Relaxed structures from a DFT study of the reaction Ga(CH3)3(g) → Ga(CH3)2* + CH3* (dissociative adsorption; Ga(CH3)2 goes to the N atom and CH3 to the Al atom) at two bonded surface atoms (bare Al and bare N) on clean AlN(11-20)

They can include metastable forms and reference structures, such as a clean host or a free molecule. Learned potentials proposed many of the starting structures, and made any amorphous part.

A slab (Al40C3GaH25N40), relaxed in r2SCAN+rVV10 with the first 32 atoms held:
109
Lattice="10.7519 0 0 0 9.9456 0 0 0 25" pbc="T T F"
H 3.729 1.994 6
H 9.105 1.994 6
H 1.647 4.48 6
H 7.022 4.48 6
H 3.729 6.966 6
H 9.105 6.966 6
H 1.647 9.453 6
H 7.022 9.453 6
H 1.376 2.213 6.469
H 6.752 2.213 6.469
H 4 4.699 6.469
H 9.376 4.699 6.469
H 1.376 7.186 6.469
H 6.752 7.186 6.469
H 4 9.672 6.469
H 9.376 9.672 6.469
Al 0.896 0 7.3
Al 6.272 0 7.3
N 0.896 1.898 7.3
N 6.272 1.898 7.3
Al 4.48 2.486 7.3
Al 9.856 2.486 7.3
N 4.48 4.385 7.3
N 9.856 4.385 7.3
Al 0.896 4.973 7.3
Al 6.272 4.973 7.3
N 0.896 6.871 7.3
N 6.272 6.871 7.3
Al 4.48 7.459 7.3
Al 9.856 7.459 7.3
N 4.48 9.357 7.3
N 9.856 9.357 7.3
Al 3.559 0.028 8.845
Al 8.936 0.023 8.843
Al 7.189 2.507 8.845
Al 8.938 4.994 8.845
Al 1.816 7.479 8.846
Al 7.192 7.482 8.843
N 3.602 1.917 8.875
N 8.973 1.911 8.86
Al 1.817 2.511 8.85
N 1.775 4.399 8.875
N 7.153 4.397 8.861
Al 3.558 4.989 8.852
N 3.598 6.879 8.864
N 8.973 6.883 8.86
N 1.779 9.37 8.863
N 7.154 9.369 8.86
Al 0.888 0.02 10.395
Al 6.256 0.017 10.386
N 0.914 1.92 10.4
N 6.28 1.913 10.386
Al 4.486 2.496 10.431
Al 9.869 2.505 10.389
N 4.463 4.401 10.416
N 9.845 4.403 10.39
Al 0.888 4.988 10.423
Al 6.259 4.99 10.386
N 0.914 6.888 10.393
N 6.278 6.888 10.388
Al 4.484 7.476 10.393
Al 9.87 7.475 10.388
N 4.46 9.376 10.394
N 9.846 9.375 10.388
N 8.955 1.905 11.941
N 7.165 4.386 11.941
N 8.954 6.874 11.944
N 7.169 9.353 11.94
Al 3.569 0.018 11.992
Al 8.942 0.013 11.978
N 3.589 1.913 12.003
Al 1.803 2.494 12.011
Al 7.17 2.489 11.983
N 1.781 4.396 12.01
Al 3.557 4.973 11.991
Al 8.955 4.979 11.986
N 3.583 6.869 11.972
Al 1.793 7.467 11.998
Al 7.183 7.464 11.978
N 1.789 9.367 11.966
Al 0.716 0.106 13.315
Al 6.148 0.115 13.304
Al 9.987 2.6 13.309
Al 6.162 5.075 13.305
Al 4.656 7.581 13.297
Al 9.992 7.577 13.302
Al 0.745 5.077 13.437
N 0.869 1.874 13.491
N 6.294 1.879 13.469
Al 4.58 2.474 13.512
N 4.505 4.357 13.505
N 9.834 4.368 13.481
N 6.279 6.841 13.479
N 0.868 6.873 13.469
N 4.506 9.341 13.469
N 9.828 9.344 13.48
H 1.452 3.768 14.834
H 3.774 1.055 14.898
H 1.68 5.603 15.216
Ga 3.847 4.193 15.368
C 3.87 2.01 15.452
C 1.906 4.557 15.466
H 2.919 2.041 15.989
H 4.681 1.824 16.157
H 1.462 4.386 16.448
H 6.158 4.366 16.446
H 5.304 5.904 16.623
C 5.184 4.818 16.657
H 4.912 4.543 17.678

A slab (Al40C3GaH25N40), relaxed in r2SCAN+rVV10 with the first 32 atoms held:
109
Lattice="10.7519 0 0 0 9.9456 0 0 0 25" pbc="T T F"
H 3.729 1.994 6
H 9.105 1.994 6
H 1.647 4.48 6
H 7.022 4.48 6
H 3.729 6.966 6
H 9.105 6.966 6
H 1.647 9.453 6
H 7.022 9.453 6
H 1.376 2.213 6.469
H 6.752 2.213 6.469
H 4 4.699 6.469
H 9.376 4.699 6.469
H 1.376 7.186 6.469
H 6.752 7.186 6.469
H 4 9.672 6.469
H 9.376 9.672 6.469
Al 0.896 0 7.3
Al 6.272 0 7.3
N 0.896 1.898 7.3
N 6.272 1.898 7.3
Al 4.48 2.486 7.3
Al 9.856 2.486 7.3
N 4.48 4.385 7.3
N 9.856 4.385 7.3
Al 0.896 4.973 7.3
Al 6.272 4.973 7.3
N 0.896 6.871 7.3
N 6.272 6.871 7.3
Al 4.48 7.459 7.3
Al 9.856 7.459 7.3
N 4.48 9.357 7.3
N 9.856 9.357 7.3
Al 3.559 0.028 8.845
Al 8.936 0.023 8.843
Al 7.189 2.507 8.845
Al 8.938 4.995 8.845
Al 1.815 7.479 8.846
Al 7.192 7.482 8.843
N 3.602 1.917 8.874
N 8.973 1.911 8.86
Al 1.817 2.511 8.85
N 1.775 4.399 8.875
N 7.153 4.397 8.861
Al 3.558 4.989 8.852
N 3.598 6.879 8.864
N 8.973 6.883 8.86
N 1.779 9.37 8.863
N 7.154 9.369 8.86
Al 0.888 0.02 10.395
Al 6.256 0.018 10.386
N 0.914 1.92 10.4
N 6.281 1.913 10.387
Al 4.486 2.496 10.43
Al 9.868 2.505 10.389
N 4.463 4.401 10.417
N 9.845 4.403 10.39
Al 0.888 4.988 10.423
Al 6.258 4.99 10.386
N 0.913 6.888 10.393
N 6.278 6.888 10.388
Al 4.484 7.475 10.393
Al 9.871 7.475 10.388
N 4.46 9.375 10.394
N 9.846 9.375 10.388
N 8.954 1.905 11.941
N 7.165 4.386 11.941
N 8.954 6.874 11.944
N 7.169 9.354 11.94
Al 3.569 0.017 11.991
Al 8.942 0.013 11.978
N 3.588 1.912 12.001
Al 1.802 2.493 12.011
Al 7.169 2.49 11.984
N 1.781 4.396 12.01
Al 3.557 4.972 11.993
Al 8.955 4.979 11.986
N 3.583 6.868 11.972
Al 1.793 7.467 11.998
Al 7.184 7.464 11.978
N 1.789 9.366 11.966
Al 0.716 0.106 13.315
Al 6.149 0.116 13.304
Al 9.986 2.601 13.309
Al 6.162 5.075 13.305
Al 4.657 7.581 13.297
Al 9.993 7.578 13.302
Al 0.745 5.077 13.437
N 0.868 1.874 13.49
N 6.292 1.88 13.471
Al 4.577 2.472 13.511
N 4.506 4.357 13.507
N 9.835 4.368 13.481
N 6.279 6.841 13.48
N 0.868 6.874 13.469
N 4.507 9.341 13.469
N 9.828 9.344 13.48
H 1.461 3.773 14.822
H 3.816 1.044 14.893
H 1.697 5.608 15.201
C 3.848 2.005 15.444
Ga 3.847 4.189 15.371
C 1.908 4.562 15.459
H 2.865 2.016 15.919
H 4.621 1.84 16.198
H 1.45 4.398 16.436
H 6.145 4.337 16.478
H 5.326 5.899 16.592
C 5.18 4.819 16.662
H 4.887 4.585 17.687

A slab (Al40C3GaH25N40), relaxed in r2SCAN+rVV10 with the first 32 atoms held:
109
Lattice="10.7519 0 0 0 9.9456 0 0 0 25" pbc="T T F"
H 3.729 1.994 6
H 9.105 1.994 6
H 1.647 4.48 6
H 7.022 4.48 6
H 3.729 6.966 6
H 9.105 6.966 6
H 1.647 9.453 6
H 7.022 9.453 6
H 1.376 2.213 6.469
H 6.752 2.213 6.469
H 4 4.699 6.469
H 9.376 4.699 6.469
H 1.376 7.186 6.469
H 6.752 7.186 6.469
H 4 9.672 6.469
H 9.376 9.672 6.469
Al 0.896 0 7.3
Al 6.272 0 7.3
N 0.896 1.898 7.3
N 6.272 1.898 7.3
Al 4.48 2.486 7.3
Al 9.856 2.486 7.3
N 4.48 4.385 7.3
N 9.856 4.385 7.3
Al 0.896 4.973 7.3
Al 6.272 4.973 7.3
N 0.896 6.871 7.3
N 6.272 6.871 7.3
Al 4.48 7.459 7.3
Al 9.856 7.459 7.3
N 4.48 9.357 7.3
N 9.856 9.357 7.3
Al 3.561 0.026 8.845
Al 8.934 0.022 8.844
Al 1.818 2.508 8.847
Al 7.188 2.511 8.847
Al 3.563 4.992 8.846
Al 8.932 4.994 8.845
Al 1.816 7.481 8.846
Al 7.19 7.479 8.846
N 3.601 1.914 8.871
N 8.973 1.911 8.861
N 1.779 4.397 8.864
N 7.149 4.4 8.872
N 3.598 6.881 8.863
N 8.974 6.882 8.863
N 1.779 9.37 8.864
N 7.153 9.368 8.861
Al 0.884 0.017 10.393
Al 6.262 0.018 10.391
N 0.911 1.917 10.396
N 6.285 1.916 10.391
Al 4.49 2.499 10.419
Al 9.865 2.501 10.392
N 4.465 4.4 10.399
N 9.841 4.401 10.393
Al 0.882 4.99 10.392
Al 6.262 4.988 10.42
N 0.909 6.89 10.395
N 6.284 6.886 10.391
Al 4.492 7.478 10.39
Al 9.865 7.476 10.394
N 4.465 9.377 10.393
N 9.843 9.375 10.392
N 7.17 9.35 11.948
Al 3.569 0.01 11.991
Al 8.943 0.007 11.989
N 3.583 1.904 11.985
N 8.962 1.902 11.955
Al 1.806 2.493 11.997
Al 7.172 2.495 11.993
N 1.786 4.393 11.964
N 7.166 4.39 11.984
Al 3.566 4.993 11.963
Al 8.941 4.974 11.988
N 3.58 6.883 11.958
N 8.963 6.872 11.961
Al 1.801 7.47 11.997
Al 7.176 7.453 11.995
N 1.786 9.364 11.965
Al 0.731 0.114 13.318
Al 6.132 0.106 13.306
Al 10.007 2.592 13.315
Al 0.721 5.086 13.311
Al 4.653 7.579 13.299
Al 10.007 7.572 13.319
Al 4.582 2.503 13.449
N 4.495 4.365 13.42
N 0.893 1.882 13.493
N 6.277 1.87 13.465
N 9.843 4.361 13.492
Al 6.217 5.046 13.457
N 6.268 6.848 13.481
N 0.891 6.851 13.49
N 4.485 9.346 13.483
N 9.85 9.339 13.486
H 7.49 4.388 14.931
H 3.829 1.331 14.959
Ga 4.513 4.277 15.368
C 3.909 2.265 15.558
C 6.603 4.465 15.6
H 2.888 2.405 15.917
H 6.749 3.548 16.179
H 6.804 5.332 16.228
H 2.396 5.344 16.317
H 4.544 1.93 16.382
H 3.728 6.502 16.351
C 3.464 5.455 16.516
H 3.635 5.232 17.571

A slab (Al40C3GaH25N40), relaxed in r2SCAN+rVV10 with the first 32 atoms held:
109
Lattice="10.7519 0 0 0 9.9456 0 0 0 25" pbc="T T F"
H 3.729 1.994 6
H 9.105 1.994 6
H 1.647 4.48 6
H 7.022 4.48 6
H 3.729 6.966 6
H 9.105 6.966 6
H 1.647 9.453 6
H 7.022 9.453 6
H 1.376 2.213 6.469
H 6.752 2.213 6.469
H 4 4.699 6.469
H 9.376 4.699 6.469
H 1.376 7.186 6.469
H 6.752 7.186 6.469
H 4 9.672 6.469
H 9.376 9.672 6.469
Al 0.896 0 7.3
Al 6.272 0 7.3
N 0.896 1.898 7.3
N 6.272 1.898 7.3
Al 4.48 2.486 7.3
Al 9.856 2.486 7.3
N 4.48 4.385 7.3
N 9.856 4.385 7.3
Al 0.896 4.973 7.3
Al 6.272 4.973 7.3
N 0.896 6.871 7.3
N 6.272 6.871 7.3
Al 4.48 7.459 7.3
Al 9.856 7.459 7.3
N 4.48 9.357 7.3
N 9.856 9.357 7.3
Al 3.561 0.019 8.846
Al 8.935 0.021 8.844
Al 1.816 2.509 8.844
Al 7.191 2.512 8.846
Al 3.564 4.997 8.849
Al 8.931 4.995 8.846
Al 1.817 7.481 8.847
Al 7.189 7.479 8.845
N 3.598 1.91 8.86
N 8.973 1.911 8.862
N 1.78 4.397 8.865
N 7.148 4.399 8.874
N 3.6 6.884 8.871
N 8.974 6.883 8.862
N 1.778 9.37 8.863
N 7.154 9.369 8.86
Al 0.884 0.016 10.393
Al 6.261 0.016 10.392
N 0.91 1.918 10.393
N 6.286 1.918 10.394
Al 4.492 2.501 10.386
Al 9.866 2.502 10.392
N 4.465 4.401 10.408
N 9.84 4.402 10.395
Al 0.883 4.991 10.392
Al 6.264 4.991 10.427
N 0.908 6.889 10.396
N 6.284 6.886 10.384
Al 4.492 7.474 10.415
Al 9.863 7.475 10.394
N 4.465 9.374 10.393
N 9.843 9.375 10.391
N 3.579 1.898 11.944
N 7.171 9.362 11.948
Al 8.946 0.004 11.99
N 8.968 1.9 11.959
Al 1.803 2.495 11.991
Al 7.188 2.493 11.995
N 1.789 4.393 11.966
N 7.161 4.385 11.994
Al 3.569 5 11.98
Al 8.936 4.978 11.989
N 3.58 6.884 11.988
N 8.957 6.875 11.959
Al 1.801 7.467 11.996
Al 7.161 7.462 11.987
N 1.786 9.363 11.962
Al 3.572 9.941 11.992
Al 0.74 0.114 13.321
Al 6.119 0.088 13.31
Al 4.641 2.537 13.293
Al 10.013 2.592 13.318
Al 0.717 5.085 13.308
Al 10.002 7.573 13.318
N 6.253 6.865 13.447
Al 4.61 7.566 13.403
N 0.901 1.883 13.489
N 6.281 1.86 13.48
N 4.486 4.336 13.46
N 9.841 4.36 13.491
Al 6.242 5.061 13.493
N 0.886 6.85 13.491
N 9.856 9.342 13.486
N 4.473 9.355 13.487
H 3.144 6.907 14.87
H 7.643 4.623 14.98
Ga 4.496 4.728 15.403
C 6.683 4.62 15.544
C 3.866 6.601 15.655
H 4.689 7.318 15.754
H 6.718 3.645 16.033
H 4.299 2.248 16.095
H 2.726 3.052 16.196
H 6.848 5.415 16.275
C 3.795 3.178 16.388
H 3.261 6.725 16.557
H 3.932 3.28 17.466

A slab (Al40C3GaH25N40), relaxed in r2SCAN+rVV10 with the first 32 atoms held:
109
Lattice="10.7519 0 0 0 9.9456 0 0 0 25" pbc="T T F"
H 3.729 1.994 6
H 9.105 1.994 6
H 1.647 4.48 6
H 7.022 4.48 6
H 3.729 6.966 6
H 9.105 6.966 6
H 1.647 9.453 6
H 7.022 9.453 6
H 1.376 2.213 6.469
H 6.752 2.213 6.469
H 4 4.699 6.469
H 9.376 4.699 6.469
H 1.376 7.186 6.469
H 6.752 7.186 6.469
H 4 9.672 6.469
H 9.376 9.672 6.469
Al 0.896 0 7.3
Al 6.272 0 7.3
N 0.896 1.898 7.3
N 6.272 1.898 7.3
Al 4.48 2.486 7.3
Al 9.856 2.486 7.3
N 4.48 4.385 7.3
N 9.856 4.385 7.3
Al 0.896 4.973 7.3
Al 6.272 4.973 7.3
N 0.896 6.871 7.3
N 6.272 6.871 7.3
Al 4.48 7.459 7.3
Al 9.856 7.459 7.3
N 4.48 9.357 7.3
N 9.856 9.357 7.3
Al 3.561 0.019 8.846
Al 8.934 0.022 8.844
Al 1.816 2.509 8.844
Al 7.191 2.512 8.847
Al 3.565 4.997 8.85
Al 8.931 4.995 8.846
Al 1.817 7.481 8.847
Al 7.189 7.479 8.845
N 3.598 1.91 8.86
N 8.973 1.911 8.862
N 1.78 4.398 8.865
N 7.148 4.399 8.874
N 3.6 6.884 8.871
N 8.974 6.883 8.862
N 1.778 9.37 8.863
N 7.154 9.369 8.86
Al 0.884 0.016 10.393
Al 6.261 0.016 10.391
N 0.91 1.917 10.393
N 6.286 1.918 10.394
Al 4.492 2.501 10.386
Al 9.866 2.502 10.392
N 4.465 4.401 10.408
N 9.841 4.402 10.394
Al 0.883 4.991 10.392
Al 6.264 4.991 10.428
N 0.908 6.889 10.396
N 6.284 6.886 10.383
Al 4.492 7.474 10.415
Al 9.863 7.475 10.394
N 4.465 9.374 10.393
N 9.843 9.375 10.391
N 3.579 1.898 11.945
N 7.171 9.362 11.947
Al 8.946 0.004 11.99
N 8.967 1.9 11.958
Al 1.803 2.495 11.991
Al 7.187 2.493 11.995
N 1.789 4.393 11.966
N 7.161 4.385 11.994
Al 3.57 5 11.981
Al 8.937 4.978 11.989
N 3.581 6.883 11.988
N 8.957 6.875 11.958
Al 1.801 7.467 11.997
Al 7.161 7.462 11.986
N 1.786 9.363 11.962
Al 3.572 9.941 11.992
Al 0.739 0.113 13.321
Al 6.119 0.088 13.31
Al 4.641 2.536 13.296
Al 10.013 2.592 13.317
Al 0.718 5.085 13.308
Al 10.001 7.573 13.317
N 6.253 6.866 13.446
Al 4.61 7.565 13.405
N 0.9 1.883 13.489
N 6.281 1.86 13.481
N 4.486 4.336 13.462
N 9.842 4.36 13.49
Al 6.244 5.062 13.492
N 0.885 6.85 13.491
N 9.855 9.341 13.486
N 4.473 9.355 13.488
H 3.153 6.906 14.866
H 7.649 4.622 14.973
Ga 4.505 4.728 15.404
C 6.69 4.619 15.538
C 3.873 6.602 15.653
H 4.697 7.316 15.751
H 6.726 3.644 16.028
H 4.252 2.238 16.055
H 6.856 5.415 16.268
H 2.743 3.112 16.35
C 3.831 3.185 16.417
H 3.266 6.729 16.553
H 4.099 3.256 17.474

A slab (Al40C3GaH25N40), relaxed in r2SCAN+rVV10 with the first 32 atoms held:
109
Lattice="10.7519 0 0 0 9.9456 0 0 0 25" pbc="T T F"
H 3.729 1.994 6
H 9.105 1.994 6
H 1.647 4.48 6
H 7.022 4.48 6
H 3.729 6.966 6
H 9.105 6.966 6
H 1.647 9.453 6
H 7.022 9.453 6
H 1.376 2.213 6.469
H 6.752 2.213 6.469
H 4 4.699 6.469
H 9.376 4.699 6.469
H 1.376 7.186 6.469
H 6.752 7.186 6.469
H 4 9.672 6.469
H 9.376 9.672 6.469
Al 0.896 0 7.3
Al 6.272 0 7.3
N 0.896 1.898 7.3
N 6.272 1.898 7.3
Al 4.48 2.486 7.3
Al 9.856 2.486 7.3
N 4.48 4.385 7.3
N 9.856 4.385 7.3
Al 0.896 4.973 7.3
Al 6.272 4.973 7.3
N 0.896 6.871 7.3
N 6.272 6.871 7.3
Al 4.48 7.459 7.3
Al 9.856 7.459 7.3
N 4.48 9.357 7.3
N 9.856 9.357 7.3
Al 3.559 0.021 8.843
Al 8.933 0.02 8.844
Al 1.813 2.512 8.844
Al 7.191 2.515 8.846
Al 3.564 4.997 8.845
Al 8.931 4.994 8.848
Al 1.815 7.479 8.849
Al 7.191 7.478 8.845
N 3.595 1.911 8.86
N 8.972 1.909 8.86
N 1.779 4.4 8.871
N 7.147 4.402 8.876
N 3.6 6.884 8.871
N 8.975 6.882 8.862
N 1.777 9.368 8.862
N 7.153 9.368 8.859
Al 0.88 0.014 10.389
Al 6.266 0.017 10.392
N 0.906 1.916 10.39
N 6.287 1.918 10.39
Al 4.498 2.497 10.38
Al 9.859 2.501 10.393
N 4.477 4.396 10.4
N 9.836 4.398 10.395
Al 0.877 4.989 10.407
Al 6.277 4.996 10.443
N 0.909 6.887 10.399
N 6.286 6.891 10.385
Al 4.5 7.482 10.404
Al 9.862 7.471 10.398
N 4.464 9.382 10.392
N 9.841 9.372 10.391
N 3.578 1.925 11.95
Al 3.583 4.997 11.933
N 7.166 9.358 11.949
Al 3.566 0.017 11.985
N 8.955 1.89 11.956
Al 1.793 2.498 11.982
Al 7.181 2.511 11.995
N 1.803 4.396 11.975
N 7.139 4.397 12.011
Al 8.93 4.969 12.002
N 3.585 6.877 11.98
N 8.964 6.868 11.963
Al 1.802 7.462 11.995
Al 7.167 7.452 11.998
N 1.789 9.361 11.953
Al 8.941 9.939 11.992
Al 0.732 0.099 13.307
Al 6.109 0.098 13.301
Al 4.637 2.576 13.3
Al 9.995 2.588 13.309
Al 10.017 7.547 13.324
Al 4.64 7.596 13.349
Al 0.751 5.051 13.377
N 0.886 1.867 13.473
N 6.253 1.867 13.459
N 4.44 4.39 13.545
N 9.863 4.351 13.47
N 0.915 6.836 13.502
N 6.252 6.878 13.457
N 9.858 9.318 13.482
N 4.458 9.373 13.479
Al 6.337 5.061 13.653
Ga 3.39 5.213 14.876
H 1.399 3.426 14.988
H 3.652 7.841 15.317
H 7.401 3.464 15.429
C 7.019 4.487 15.415
C 1.823 4.253 15.577
H 7.821 5.148 15.758
C 3.935 6.878 15.768
H 1.049 4.9 15.993
H 4.997 6.9 16.01
H 6.23 4.533 16.181
H 2.275 3.731 16.433
H 3.348 6.862 16.692
